Relaxed structures from a DFT study of these cases:
- an O vacancy with 2 N in place of 2 O beside it near the interface of amorphous SiO2 on amorphous InGaZnO4 (model 2)
- an O vacancy near the interface of amorphous SiO2 on amorphous InGaZnO4 (model 2)

They can include metastable forms and reference structures, such as a clean host or a free molecule. Learned potentials proposed many of the starting structures, and made any amorphous part.

A periodic cell (Ga20In20N2O147Si35Zn20, charge +2), relaxed in HSE06:
244
Lattice="11 0 0 0 11 0 0 0 26.7144" pbc="T T T"
In 10.943 9.024 0.02
In 8.326 5.74 0.057
O 3.483 9.056 0.079
Zn 8.97 1.136 0.178
O 6.921 1.439 0.157
Zn 10.681 3.496 0.562
O 7.165 3.931 0.566
O 6.652 6.888 0.709
Zn 5.816 0.103 0.862
O 6.748 9.446 0.89
Ga 2.497 10.502 1.043
O 9.684 10.529 0.956
Zn 2.648 7.563 1.188
O 9.693 7.815 1.247
O 4.171 0.043 1.747
Zn 2.325 2.546 1.685
O 3.92 6.235 1.709
O 9.519 2.375 1.779
O 1.429 9.163 1.789
O 0.984 4.063 1.958
O 9.031 5.295 2.015
O 1.563 0.837 2.103
Zn 10.697 6.548 2.235
In 8.457 9.207 2.217
Zn 10.516 0.689 2.388
In 7.87 3.398 2.555
In 5.675 6.661 2.562
O 1.456 6.819 2.914
O 3.408 3.29 3.049
In 2.796 5.242 3.166
O 6.589 2.014 3.407
O 7.386 7.632 3.415
Ga 4.53 10.252 3.397
O 8.935 10.739 3.545
O 6.719 5.067 3.606
Ga 1.661 8.569 3.599
In 0.038 3.561 3.702
Ga 8.435 5.979 3.697
O 3.552 8.73 3.686
O 6.317 10.175 3.736
Zn 4.778 2.38 4.01
Zn 1.905 0.743 4.109
O 9.974 6.783 4.226
O 0.218 1.643 4.301
O 9.148 4.033 4.322
Ga 7.347 0.624 4.393
O 3.808 0.589 4.477
O 4.399 6.22 4.475
O 0.944 9.975 4.612
O 1.462 4.663 5.026
Zn 10.156 0.091 5.11
Zn 6.818 8.656 5.067
Ga 5.759 5.123 5.294
Ga 3.693 7.647 5.508
O 1.814 7.718 5.489
O 8.647 1.264 5.608
O 4.57 3.668 5.603
In 0.134 6.433 5.859
O 5.003 8.925 5.983
O 6.169 0.878 6.147
Ga 2.739 3.724 6.065
O 6.614 6.676 6.193
O 8.112 9.48 6.229
In 9.065 3.167 6.3
O 7.127 4.187 6.327
In 4.315 10.944 6.433
O 2.499 1.902 6.472
Ga 1.079 9.419 6.463
O 9.618 5.277 6.933
O 0.037 10.963 6.944
Zn 6.176 2.632 7.044
O 10.764 8.208 7.045
Zn 7.878 0.286 7.222
O 3.842 6.784 7.246
Ga 7.778 5.72 7.272
O 2.679 9.819 7.291
Ga 0.906 1.497 7.397
O 10.82 2.971 7.449
Zn 5.557 7.696 7.534
Ga 9.073 8.691 7.541
O 2.579 4.243 7.826
O 8.038 2.2 8.057
Zn 3.355 2.43 8.427
Zn 10.905 4.635 8.439
O 8.419 7.172 8.434
O 4.48 0.456 8.491
Ga 2.841 5.952 8.507
O 5.235 3.003 8.66
O 0.977 6.217 8.816
O 8.509 9.999 8.797
O 6.87 5.239 8.994
O 1.736 1.536 9.077
O 5.513 8.707 9.106
In 3.593 9.644 9.167
Ga 8.632 2.661 9.712
Ga 5.467 4.39 9.913
Ga 8.304 5.956 9.895
O 2.739 7.799 9.903
O 9.415 4.45 9.997
Zn 9.933 10.595 9.997
In 5.392 1.262 10.142
O 3.871 5.452 10.079
Ga 0.846 7.532 10.149
O 10.027 1.549 10.193
In 7.155 9.062 10.26
O 0.448 9.38 10.3
Ga 0.753 2.124 10.476
O 7.298 2.073 10.871
O 4.335 2.947 10.913
O 1.202 3.845 11.018
O 3.538 10.663 11.023
O 7.975 7.202 11.181
O 6.169 10.658 11.34
Ga 2.972 4.238 11.415
Ga 3.695 7.199 11.398
O 8.755 9.882 11.537
O 6.13 4.777 11.729
N 0.09 6.838 11.766
Zn 10.715 4.917 11.892
O 5.355 7.891 11.892
In 1.654 10.19 11.852
O 1.112 1.177 11.97
In 7.719 0.667 12.386
O 2.895 5.875 12.445
In 9.633 8.216 12.395
Zn 5.38 3.219 12.614
O 2.862 8.545 12.571
In 4.627 9.785 12.634
In 6.622 6.482 12.744
O 3.374 3.466 13.142
Zn 1.431 7.278 13.224
N 9.883 4.018 13.416
O 6.207 1.829 13.547
O 0.362 9.169 13.477
In 1.777 2.054 13.692
O 8.322 7.237 13.836
O 10.707 2.734 14.024
O 2.153 10.995 14.014
O 8.531 0.1 14.101
O 5.385 10.507 14.343
In 3.303 5.117 14.43
O 5.285 6.178 14.444
Si 1.022 10.069 14.701
Si 5.547 1.022 14.815
Si 9.769 3.619 15.053
O 2.084 6.666 15.107
O 4.09 1.685 15.174
O 10.886 0.011 15.323
O 2.058 3.341 15.322
Si 8.279 7.718 15.412
Si 9.312 10.613 15.382
O 9.229 8.994 15.557
O 8.536 2.794 15.667
Si 5.378 7.214 15.729
O 6.728 8.069 15.689
O 4.112 8.202 15.682
O 1.625 9.128 15.848
O 6.412 1.308 16.149
Si 3.309 2.721 16.125
Si 2.579 7.875 16.117
O 4.261 4.079 16.248
O 10.356 4.572 16.211
O 8.736 6.547 16.397
O 8.765 0.321 16.714
Si 7.891 1.663 16.677
O 5.312 6.319 17.065
Si 9.627 5.55 17.306
O 2.849 2.041 17.46
Si 4.923 4.846 17.556
O 2.578 7.548 17.68
O 6.198 4.039 18.005
O 7.914 2.198 18.188
O 10.65 6.361 18.231
O 8.69 4.712 18.29
O 0.601 0.889 18.373
Si 1.882 1.85 18.728
O 3.778 4.839 18.66
Si 7.574 3.66 18.757
O 1.346 3.272 19.257
Si 2.647 7.956 19.252
O 9.84 9.812 19.27
O 3.069 9.491 19.486
Si 10.798 0.105 19.562
O 2.875 1.134 19.779
Si 10.928 6.653 19.817
O 1.214 7.61 19.887
O 3.72 7.048 20.025
Si 3.86 5.457 20.169
O 7.415 3.675 20.342
O 9.883 1.185 20.362
O 9.742 7.501 20.517
Si 2.574 10.697 20.455
O 0.168 5.229 20.561
Si 9.29 9.048 20.635
O 0.977 10.584 20.55
Si 1.272 4.045 20.683
O 5.319 5.204 20.721
O 2.695 4.747 21.015
O 7.698 9.09 20.967
Si 6.475 4.38 21.458
Si 9.358 0.645 21.805
O 0.995 2.904 21.789
O 9.827 10.05 21.843
O 7.742 0.573 21.906
O 3.202 10.704 21.911
Si 7.208 10.047 22.211
O 5.762 3.216 22.302
O 7.297 5.446 22.296
O 5.616 9.916 22.268
O 10.006 1.586 22.936
Si 4.372 10.63 22.994
Si 0.442 2.299 23.175
O 9.584 4.996 23.406
O 8.761 7.407 23.358
O 4.881 1.06 23.533
Si 8.226 5.883 23.529
Si 5.247 2.611 23.678
O 7.801 9.745 23.695
O 1.345 1.23 24.011
O 3.879 3.336 24.208
O 0.454 3.498 24.237
O 0.901 6.014 24.273
O 3.791 9.823 24.253
Si 8.819 8.671 24.364
Si 10.741 4.905 24.496
O 6.403 2.864 24.791
O 3.203 7.29 24.799
O 10.256 9.173 24.816
O 7.508 5.637 24.92
Si 3.957 8.632 25.311
Si 2.016 6.358 25.385
O 5.545 8.342 25.418
Si 1.147 1.261 25.629
Si 3.395 3.511 25.73
O 8.114 8.188 25.77
O 2.69 4.943 25.934
O 10.188 4.917 26.038
O 10.725 1.818 26.16
O 1.47 10.8 26.23
O 2.315 2.347 26.261
Si 6.294 2.898 26.402
Si 6.692 8.23 26.514
O 1.27 7.152 26.579
O 4.684 3.157 26.697

A periodic cell (Ga20In20N2O147Si35Zn20, charge +1, net moment 1 μB), relaxed in HSE06:
244
Lattice="11 0 0 0 11 0 0 0 26.7144" pbc="T T T"
In 8.312 5.731 0.037
In 10.98 9.032 0.022
O 6.935 1.411 0.115
Zn 8.998 1.118 0.177
O 7.178 3.909 0.532
Zn 10.666 3.502 0.588
O 6.618 6.884 0.672
Zn 5.843 0.103 0.883
O 6.772 9.44 0.889
O 9.732 10.525 0.975
Ga 2.519 10.527 1.067
Zn 2.688 7.577 1.163
O 9.726 7.803 1.22
O 9.489 2.351 1.735
Zn 2.332 2.565 1.727
O 3.938 6.255 1.733
O 4.213 0.002 1.772
O 1.486 9.149 1.79
O 0.969 4.051 1.991
O 9.026 5.287 1.986
O 1.626 0.846 2.139
Zn 10.723 6.539 2.229
In 8.49 9.182 2.216
Zn 10.551 0.708 2.407
In 7.867 3.375 2.544
In 5.696 6.673 2.582
O 1.478 6.815 2.93
O 3.46 3.316 3.052
In 2.834 5.261 3.22
O 6.59 1.979 3.403
O 7.417 7.617 3.395
Ga 4.548 10.24 3.441
O 6.724 5.038 3.603
Ga 1.726 8.567 3.614
O 8.927 10.704 3.555
Ga 8.447 5.957 3.686
O 3.61 8.696 3.705
In 0.067 3.58 3.777
O 6.326 10.133 3.817
Zn 4.785 2.355 4.055
O 0.144 1.609 4.214
O 10.003 6.751 4.19
Zn 1.912 0.805 4.266
O 9.131 4.01 4.303
Ga 7.349 0.599 4.408
O 3.846 0.569 4.53
O 4.423 6.186 4.519
O 0.99 9.968 4.625
Zn 10.136 0.044 5.114
O 1.505 4.654 5.073
Zn 6.841 8.618 5.144
Ga 5.794 5.08 5.314
O 1.866 7.705 5.501
O 8.635 1.238 5.619
Ga 3.735 7.606 5.586
O 4.595 3.618 5.666
In 0.179 6.447 5.83
Ga 2.755 3.646 6.137
O 6.695 6.693 6.077
O 5.022 8.869 6.088
O 6.166 0.885 6.211
O 2.287 1.856 6.278
In 9.004 3.143 6.298
O 8.159 9.46 6.296
O 7.127 4.186 6.424
Ga 1.1 9.427 6.476
In 4.356 10.908 6.505
O 9.655 5.288 6.807
O 0.003 10.937 6.93
O 10.818 8.193 7.055
Zn 6.143 2.61 7.193
Ga 7.884 5.824 7.2
Zn 7.873 0.248 7.257
O 3.843 6.672 7.301
O 2.692 9.804 7.324
Ga 0.825 1.505 7.394
O 10.745 2.982 7.444
Zn 5.603 7.49 7.65
Ga 9.137 8.686 7.621
O 2.682 4.111 7.915
O 7.99 2.112 8.109
Zn 10.703 4.663 8.447
O 8.584 7.121 8.463
O 4.43 0.533 8.563
Ga 2.813 5.863 8.577
O 6.603 5.724 8.701
Zn 3.287 2.418 8.812
O 5.36 3.02 8.925
O 0.952 6.091 8.892
O 8.558 9.979 8.886
O 1.576 1.436 9.083
O 5.566 8.735 9.078
In 3.646 9.586 9.168
Ga 5.543 4.63 9.723
Ga 8.545 2.643 9.757
O 9.179 4.449 9.811
O 2.739 7.69 9.882
Ga 8.033 5.936 9.97
Zn 9.951 10.629 10.095
O 3.89 5.365 10.168
Ga 0.848 7.441 10.201
O 9.969 1.592 10.284
In 7.151 9.1 10.313
In 5.272 1.266 10.366
O 0.382 9.277 10.409
Ga 0.765 2.056 10.573
O 3.627 2.44 10.803
O 3.56 10.503 11.036
O 7.259 2.185 11.067
O 6.653 5 11.197
O 8.053 7.333 11.193
O 1.256 3.68 11.312
Ga 3.696 7.058 11.402
O 6.173 10.656 11.407
Ga 3.171 4.019 11.592
O 8.781 9.954 11.663
N 0.094 6.799 11.848
O 5.359 7.781 11.905
In 1.702 10.102 11.864
O 0.856 0.98 12.068
Zn 10.958 4.913 12.076
In 7.772 0.63 12.45
O 2.739 5.745 12.438
In 9.698 8.254 12.404
O 2.87 8.368 12.542
Zn 6.44 3.505 12.638
In 4.569 9.687 12.742
In 6.81 6.506 12.8
O 4.554 3.99 12.915
Zn 1.449 7.196 13.292
O 6.433 1.792 13.619
N 10.287 3.766 13.615
O 0.401 9.12 13.577
O 7.788 4.78 13.668
O 9.305 0.905 13.84
In 0.554 2.039 13.761
O 8.339 7.604 13.945
O 2.514 10.65 13.868
In 3.668 5.25 14.262
O 5.627 10.459 14.289
O 5.409 6.486 14.444
O 2.172 3.087 14.57
Si 1.298 9.99 14.647
Si 8.939 4.235 14.661
Si 5.722 0.967 14.832
O 2.257 6.643 15.106
Si 9.648 0.115 15.194
O 0.311 0.23 15.154
O 4.302 1.609 15.269
O 9.028 9.646 15.281
Si 8.279 8.232 15.448
O 8.25 3.073 15.519
Si 3.184 2.633 15.738
O 9.7 5.178 15.752
Si 5.426 7.367 15.816
O 4.135 8.327 15.846
O 6.734 8.276 15.914
O 1.615 9.088 15.936
O 3.97 4.096 16.113
O 6.664 1.093 16.163
Si 2.615 7.844 16.163
O 9.248 0.887 16.53
Si 7.995 1.895 16.587
O 9.007 7.432 16.632
O 2.393 2.13 17.023
O 5.252 6.251 16.987
Si 9.373 5.954 17.156
Si 4.726 4.794 17.426
O 2.542 7.435 17.704
O 5.944 3.879 17.879
O 8.182 5.183 17.929
O 8.041 2.5 18.071
O 10.573 6.13 18.21
O 0.489 0.806 18.261
Si 1.769 1.802 18.466
Si 7.418 3.9 18.558
O 3.658 4.848 18.603
O 1.286 3.168 19.175
O 9.859 9.735 19.246
Si 2.567 7.882 19.26
O 2.897 1.046 19.356
Si 10.773 0.066 19.516
O 3.016 9.411 19.455
Si 10.86 6.525 19.77
O 1.11 7.535 19.835
Si 3.78 5.395 20.136
O 3.607 6.987 20.087
O 7.398 3.912 20.157
O 9.838 1.122 20.318
Si 2.603 10.74 20.283
O 0.132 5.119 20.537
O 9.675 7.399 20.454
O 1.011 10.669 20.495
Si 1.227 3.918 20.611
Si 9.288 8.967 20.601
O 5.235 5.176 20.709
O 7.699 9.031 20.938
O 2.65 4.611 20.96
Si 6.476 4.434 21.386
O 0.973 2.775 21.718
O 3.305 10.888 21.708
Si 9.359 0.573 21.771
O 9.846 9.978 21.796
O 7.743 0.511 21.865
O 5.875 3.204 22.237
O 5.611 9.87 22.204
Si 7.204 9.992 22.176
O 7.281 5.494 22.254
O 10.005 1.503 22.909
Si 4.38 10.656 22.881
Si 0.435 2.235 23.138
O 8.794 7.396 23.35
O 9.571 4.98 23.376
O 4.947 1.052 23.457
Si 8.224 5.882 23.502
Si 5.316 2.606 23.612
O 7.798 9.71 23.66
O 1.347 1.2 24.001
O 3.94 3.321 24.147
O 0.446 3.478 24.147
O 3.748 9.816 24.101
O 0.902 5.99 24.259
Si 8.824 8.66 24.36
Si 10.738 4.878 24.463
O 6.454 2.845 24.745
O 3.205 7.309 24.745
O 10.25 9.18 24.824
O 7.499 5.635 24.888
Si 3.942 8.676 25.233
Si 2.039 6.354 25.348
O 5.538 8.418 25.386
Si 1.161 1.271 25.624
Si 3.432 3.497 25.67
O 8.098 8.174 25.75
O 2.747 4.943 25.863
O 10.18 4.884 26.003
O 10.74 1.838 26.139
O 2.337 2.36 26.215
O 1.474 10.82 26.25
Si 6.324 2.874 26.359
Si 6.675 8.24 26.497
O 4.714 3.135 26.638
O 1.309 7.138 26.558
O 3.462 9.102 26.71

A periodic cell (Ga20In20N2O147Si35Zn20), relaxed in HSE06:
244
Lattice="11 0 0 0 11 0 0 0 26.7144" pbc="T T T"
In 8.306 5.72 0.042
In 10.979 9.025 0.031
O 6.928 1.4 0.108
Zn 8.992 1.107 0.178
O 7.172 3.899 0.532
Zn 10.655 3.493 0.602
O 6.616 6.879 0.675
Zn 5.846 0.099 0.905
O 6.778 9.436 0.888
O 9.729 10.517 0.973
Ga 2.515 10.526 1.074
Zn 2.688 7.574 1.176
O 9.726 7.797 1.227
O 9.47 2.338 1.725
Zn 2.317 2.564 1.748
O 3.946 6.251 1.733
O 1.48 9.149 1.791
O 4.21 10.996 1.778
O 0.952 4.045 2.002
O 9.021 5.279 1.986
O 1.622 0.842 2.14
Zn 10.725 6.53 2.236
In 8.491 9.177 2.228
Zn 10.544 0.707 2.415
In 7.864 3.367 2.553
In 5.7 6.67 2.594
O 1.49 6.816 2.917
O 3.469 3.321 3.042
In 2.844 5.265 3.233
O 6.583 1.966 3.396
O 7.427 7.608 3.4
Ga 4.548 10.237 3.451
O 6.725 5.032 3.607
Ga 1.728 8.565 3.623
O 8.932 10.704 3.555
Ga 8.454 5.943 3.698
O 3.611 8.692 3.692
In 0.073 3.591 3.81
O 6.332 10.126 3.804
Zn 4.782 2.353 4.062
O 0.14 1.611 4.201
O 10.021 6.728 4.189
Zn 1.911 0.814 4.3
O 9.125 4.005 4.304
Ga 7.342 0.595 4.422
O 3.851 0.565 4.539
O 4.431 6.191 4.517
O 0.995 9.972 4.628
Zn 10.135 0.05 5.122
O 1.517 4.663 5.071
Zn 6.841 8.611 5.153
Ga 5.797 5.08 5.325
O 1.868 7.704 5.494
O 8.64 1.246 5.611
Ga 3.737 7.603 5.599
O 4.591 3.622 5.656
In 0.177 6.457 5.858
Ga 2.757 3.651 6.148
O 6.7 6.689 6.076
O 5.025 8.869 6.077
O 6.177 0.881 6.197
O 2.272 1.864 6.254
In 9.004 3.145 6.317
O 8.171 9.466 6.275
O 7.124 4.183 6.43
Ga 1.101 9.442 6.485
In 4.372 10.899 6.521
O 9.649 5.295 6.797
O 0.013 10.956 6.929
O 10.808 8.214 7.04
Zn 6.157 2.598 7.207
Ga 7.882 5.822 7.218
Zn 7.89 0.248 7.267
O 3.851 6.66 7.288
O 2.7 9.797 7.323
Ga 0.834 1.521 7.413
O 10.768 3.007 7.418
Ga 9.125 8.687 7.621
Zn 5.604 7.466 7.678
O 2.685 4.121 7.917
O 8.002 2.106 8.098
Zn 10.706 4.673 8.461
O 8.575 7.127 8.46
O 4.442 0.535 8.561
Ga 2.815 5.877 8.588
O 6.581 5.74 8.7
Zn 3.297 2.441 8.841
O 0.947 6.125 8.846
O 5.361 3.023 8.915
O 8.552 9.987 8.87
O 1.591 1.46 9.091
O 5.572 8.756 9.062
In 3.644 9.593 9.184
O 9.139 4.447 9.728
Ga 5.546 4.621 9.738
Ga 8.551 2.634 9.762
O 2.753 7.676 9.855
Ga 8.017 5.929 9.988
Zn 9.963 10.628 10.081
O 9.996 1.589 10.233
O 3.897 5.369 10.162
Ga 0.853 7.454 10.197
In 7.147 9.096 10.328
In 5.278 1.263 10.387
O 0.426 9.308 10.364
Ga 0.772 2.091 10.593
O 3.653 2.455 10.812
O 7.26 2.16 11.041
O 3.563 10.528 11.034
O 1.274 3.744 11.243
O 6.67 4.993 11.192
O 8.049 7.331 11.198
Ga 3.705 7.06 11.4
O 6.17 10.644 11.418
Ga 3.16 4.031 11.595
O 8.789 9.948 11.628
N 0.092 6.809 11.826
O 5.367 7.787 11.897
In 1.694 10.151 11.865
O 0.881 1.037 12.099
Zn 10.914 4.916 12.17
In 7.77 0.63 12.448
O 2.741 5.765 12.434
In 9.7 8.258 12.41
O 2.862 8.382 12.497
Zn 6.465 3.543 12.708
In 6.807 6.517 12.83
In 4.549 9.693 12.758
O 4.564 4.026 12.901
Zn 1.448 7.209 13.268
N 10.171 3.741 13.48
O 6.401 1.791 13.593
O 0.415 9.152 13.557
In 0.452 2.183 13.747
O 7.703 4.833 13.749
O 9.252 0.793 13.852
O 2.564 10.618 13.866
O 8.339 7.647 13.953
In 3.639 5.243 14.263
O 5.635 10.454 14.29
O 5.356 6.53 14.442
O 2.214 3.113 14.544
Si 8.987 4.213 14.575
Si 1.31 10.019 14.636
Si 5.73 0.964 14.826
O 0.33 0.258 15.134
O 2.255 6.673 15.095
Si 9.672 0.085 15.214
O 4.314 1.599 15.292
O 9.105 9.602 15.388
O 8.275 3.059 15.476
Si 8.284 8.225 15.478
Si 3.193 2.638 15.72
O 9.666 5.157 15.759
Si 5.414 7.386 15.822
O 6.726 8.291 15.912
O 4.128 8.352 15.892
O 1.607 9.112 15.933
O 6.69 1.087 16.142
O 3.986 4.098 16.113
Si 2.601 7.865 16.159
O 9.274 0.887 16.536
Si 8.025 1.902 16.547
O 8.956 7.398 16.673
O 2.393 2.145 17.011
O 5.263 6.258 16.99
Si 9.356 5.913 17.149
Si 4.738 4.798 17.418
O 2.509 7.436 17.698
O 5.939 3.873 17.889
O 8.042 2.486 18.048
O 8.187 5.167 17.985
O 10.568 6.113 18.204
O 0.497 0.806 18.256
Si 1.776 1.806 18.448
Si 7.417 3.871 18.557
O 3.664 4.853 18.597
O 1.291 3.163 19.175
O 9.867 9.734 19.245
O 2.901 1.044 19.345
Si 2.552 7.876 19.251
Si 10.777 0.07 19.507
O 3.001 9.407 19.45
Si 10.851 6.513 19.754
O 1.103 7.524 19.842
Si 3.783 5.399 20.125
O 3.604 6.991 20.077
O 7.376 3.856 20.162
O 9.837 1.12 20.313
Si 2.601 10.741 20.273
O 9.673 7.394 20.449
O 0.13 5.113 20.538
O 1.01 10.681 20.497
Si 1.231 3.919 20.606
Si 9.294 8.962 20.592
O 5.235 5.183 20.714
O 7.704 9.031 20.935
O 2.653 4.616 20.953
Si 6.467 4.413 21.379
O 0.983 2.777 21.721
O 3.312 10.882 21.698
Si 9.366 0.568 21.766
O 9.848 9.972 21.793
O 7.75 0.508 21.873
O 5.847 3.195 22.238
O 5.618 9.868 22.207
Si 7.211 9.987 22.176
O 7.286 5.46 22.253
O 10.013 1.499 22.904
Si 4.379 10.647 22.876
Si 0.443 2.232 23.136
O 8.785 7.379 23.348
O 9.575 4.968 23.381
O 4.934 1.042 23.465
Si 8.222 5.862 23.5
Si 5.301 2.598 23.616
O 7.804 9.699 23.66
O 1.349 1.194 24.003
O 3.746 9.799 24.091
O 3.926 3.312 24.153
O 0.451 3.471 24.151
O 0.903 5.982 24.267
Si 8.824 8.642 24.359
Si 10.74 4.868 24.469
O 6.443 2.839 24.744
O 3.208 7.299 24.75
O 10.252 9.154 24.825
O 7.498 5.619 24.889
Si 3.941 8.67 25.235
Si 2.04 6.348 25.356
O 5.538 8.415 25.389
Si 1.156 1.266 25.626
Si 3.425 3.488 25.678
O 8.095 8.16 25.748
O 2.745 4.937 25.872
O 10.179 4.874 26.007
O 10.734 1.832 26.135
O 2.328 2.355 26.218
O 1.471 10.815 26.251
Si 6.318 2.864 26.359
Si 6.676 8.235 26.501
O 4.709 3.124 26.64
O 1.312 7.134 26.563
O 3.458 9.099 26.709

A periodic cell (Ga20In20N2O147Si35Zn20, charge +4, net moment 2 μB), relaxed in HSE06:
244
Lattice="11 0 0 0 11 0 0 0 26.7144" pbc="T T T"
In 8.251 5.722 0.017
In 0.01 8.993 0.026
O 3.455 9.13 0.007
Zn 8.906 1.207 0.207
O 6.884 1.447 0.176
Zn 10.616 3.536 0.583
O 7.113 3.933 0.584
O 6.581 6.883 0.697
Zn 5.784 0.083 0.814
O 6.707 9.426 0.905
Ga 2.51 10.55 1.042
O 9.639 10.574 1.024
Zn 2.693 7.62 1.154
O 9.741 7.829 1.24
Zn 2.259 2.643 1.663
O 3.881 6.263 1.743
O 4.183 0.04 1.77
O 9.468 2.391 1.791
O 1.475 9.188 1.792
O 0.89 4.136 1.994
O 8.961 5.333 2.008
O 1.591 0.893 2.114
Zn 10.695 6.505 2.215
In 8.416 9.107 2.181
Zn 10.598 0.78 2.37
In 7.838 3.426 2.57
In 5.648 6.669 2.572
O 1.413 6.854 2.978
O 3.271 3.347 3.111
In 2.763 5.318 3.232
O 7.344 7.67 3.421
Ga 4.551 10.284 3.427
O 9.18 10.643 3.354
O 6.483 2.14 3.484
O 6.692 5.097 3.643
Ga 1.689 8.606 3.599
Ga 8.402 6.003 3.7
O 3.594 8.747 3.699
In 0.038 3.604 3.778
O 6.358 10.281 3.817
Zn 4.666 2.483 4.024
Zn 1.91 0.799 4.136
O 9.941 6.783 4.231
O 0.186 1.659 4.294
O 9.111 4.033 4.336
O 3.829 0.632 4.494
O 4.389 6.235 4.51
Ga 7.03 0.813 4.618
O 0.993 10.013 4.623
Zn 10.135 0.088 5.081
O 1.446 4.678 5.137
Zn 6.812 8.702 5.1
Ga 5.735 5.136 5.331
O 8.578 1.232 5.541
O 1.845 7.749 5.512
Ga 3.712 7.685 5.529
O 4.541 3.681 5.7
In 0.154 6.456 5.829
O 4.982 8.995 6.031
Ga 2.715 3.679 6.171
O 6.634 6.732 6.163
O 8.166 9.545 6.188
O 6.09 0.977 6.31
In 8.993 3.167 6.292
O 7.082 4.21 6.4
In 4.186 0.061 6.499
O 2.427 1.847 6.458
Ga 1.083 9.429 6.455
O 9.628 5.285 6.91
O 10.96 10.94 6.919
O 10.797 8.206 7.042
Ga 7.841 5.81 7.21
Zn 7.871 0.311 7.269
Zn 6.104 2.729 7.276
O 3.873 6.742 7.267
O 2.644 9.847 7.342
Ga 0.837 1.469 7.391
O 10.764 2.955 7.399
Zn 5.567 7.719 7.53
Ga 9.13 8.768 7.511
O 2.614 4.161 7.953
O 8.007 2.222 8.123
Zn 10.897 4.605 8.381
O 8.507 7.247 8.401
Ga 2.849 5.932 8.527
O 4.384 0.555 8.573
Zn 3.232 2.402 8.78
O 0.978 6.155 8.839
O 8.518 10.057 8.778
O 6.937 5.41 8.901
O 5.266 3.037 9.02
O 1.535 1.448 9.102
O 5.537 8.751 9.091
In 3.611 9.624 9.171
Ga 8.564 2.675 9.803
Ga 5.632 4.617 9.861
Ga 8.384 6.053 9.86
O 2.757 7.728 9.87
O 9.4 4.48 10.04
Zn 9.951 10.638 9.974
O 3.942 5.396 10.12
Ga 0.85 7.509 10.133
In 7.175 9.108 10.244
O 0.433 9.354 10.246
In 5.248 1.23 10.337
O 9.945 1.582 10.343
Ga 0.717 2.096 10.583
O 3.551 2.388 10.949
O 7.226 2.155 11.046
O 1.221 3.81 11.113
O 3.558 10.566 11.064
O 8.028 7.279 11.154
Ga 3.064 4.188 11.389
Ga 3.685 7.155 11.405
O 6.168 10.641 11.4
O 8.785 9.923 11.503
O 6.362 4.861 11.589
Zn 10.759 4.945 11.719
N 0.092 6.862 11.776
In 1.635 10.129 11.793
O 5.35 7.846 11.882
O 1.087 1.129 12.073
In 7.759 0.583 12.437
O 2.834 5.811 12.408
In 9.692 8.303 12.403
O 2.855 8.456 12.545
Zn 6.021 3.304 12.6
In 6.739 6.566 12.742
In 4.595 9.687 12.724
O 4.084 3.626 13.003
In 2.683 1.888 13.147
Zn 1.436 7.227 13.255
O 0.44 9.239 13.44
N 9.906 4.108 13.457
O 6.376 1.804 13.642
O 8.321 7.5 13.828
O 8.702 4.699 13.874
O 2.451 10.877 13.873
O 8.791 0.172 14.077
In 3.498 5.153 14.323
O 5.505 10.487 14.324
O 5.459 6.218 14.428
Si 1.217 10.119 14.628
O 2.175 3.235 14.733
Si 5.649 0.981 14.862
O 4.163 1.653 15.132
Si 9.475 3.853 15.127
O 2.185 6.629 15.071
O 0.119 0.083 15.289
Si 8.347 7.868 15.434
Si 9.543 10.682 15.377
O 8.563 2.677 15.613
O 9.377 9.075 15.582
O 4.203 8.152 15.696
Si 5.494 7.199 15.77
O 6.798 8.127 15.809
O 1.76 9.125 15.757
Si 3.181 2.716 15.895
Si 2.654 7.845 16.093
O 6.487 1.19 16.221
O 4.104 4.074 16.189
O 10.277 4.608 16.264
O 8.827 6.643 16.335
O 8.947 0.338 16.72
Si 7.967 1.59 16.722
O 5.383 6.198 17.025
O 2.453 2.15 17.156
Si 9.551 5.635 17.358
Si 4.857 4.76 17.513
O 2.574 7.536 17.655
O 6.069 3.836 17.947
O 8.005 2.229 18.18
O 8.461 4.819 18.184
O 0.453 0.908 18.329
O 10.579 6.351 18.324
Si 1.747 1.871 18.581
O 3.729 4.835 18.624
Si 7.485 3.654 18.719
O 1.287 3.266 19.242
Si 2.639 7.953 19.233
O 9.829 9.796 19.323
O 3.063 9.486 19.447
O 2.869 1.12 19.467
Si 10.752 0.122 19.574
Si 10.928 6.654 19.897
O 1.212 7.612 19.878
O 3.709 7.037 19.999
Si 3.843 5.447 20.138
O 7.377 3.682 20.304
Si 2.592 10.767 20.325
O 9.837 1.188 20.389
O 0.999 10.67 20.51
O 0.177 5.221 20.613
O 9.768 7.505 20.623
Si 1.268 4.02 20.681
O 5.311 5.198 20.669
Si 9.302 9.051 20.703
O 2.7 4.713 20.989
O 7.71 9.079 21.02
Si 6.464 4.402 21.438
Si 9.338 0.656 21.841
O 1.006 2.883 21.797
O 3.269 10.896 21.76
O 7.724 0.569 21.95
O 9.842 10.071 21.893
O 7.302 5.484 22.246
Si 7.187 10.044 22.238
O 5.761 3.257 22.316
O 5.596 9.912 22.251
Si 4.351 10.676 22.918
O 9.98 1.617 22.958
Si 0.426 2.309 23.182
O 9.552 4.989 23.411
O 8.784 7.413 23.407
O 4.893 1.065 23.535
Si 8.205 5.896 23.51
Si 5.235 2.623 23.673
O 7.757 9.736 23.733
O 1.306 1.233 24.039
O 3.708 9.824 24.127
O 3.852 3.325 24.207
O 0.442 3.512 24.248
O 0.862 6.035 24.294
Si 8.786 8.682 24.404
Si 10.71 4.912 24.498
O 6.373 2.876 24.808
O 3.18 7.307 24.786
O 7.442 5.641 24.881
O 10.194 9.244 24.898
Si 3.917 8.682 25.234
Si 2.006 6.366 25.377
O 5.51 8.409 25.386
Si 1.091 1.281 25.647
Si 3.362 3.514 25.721
O 8.076 8.163 25.801
O 2.679 4.957 25.93
O 10.139 4.932 26.04
O 10.671 1.833 26.198
O 2.261 2.374 26.278
O 1.405 10.825 26.276
Si 6.245 2.902 26.412
Si 6.632 8.226 26.499
O 1.286 7.161 26.596
O 4.635 3.15 26.711
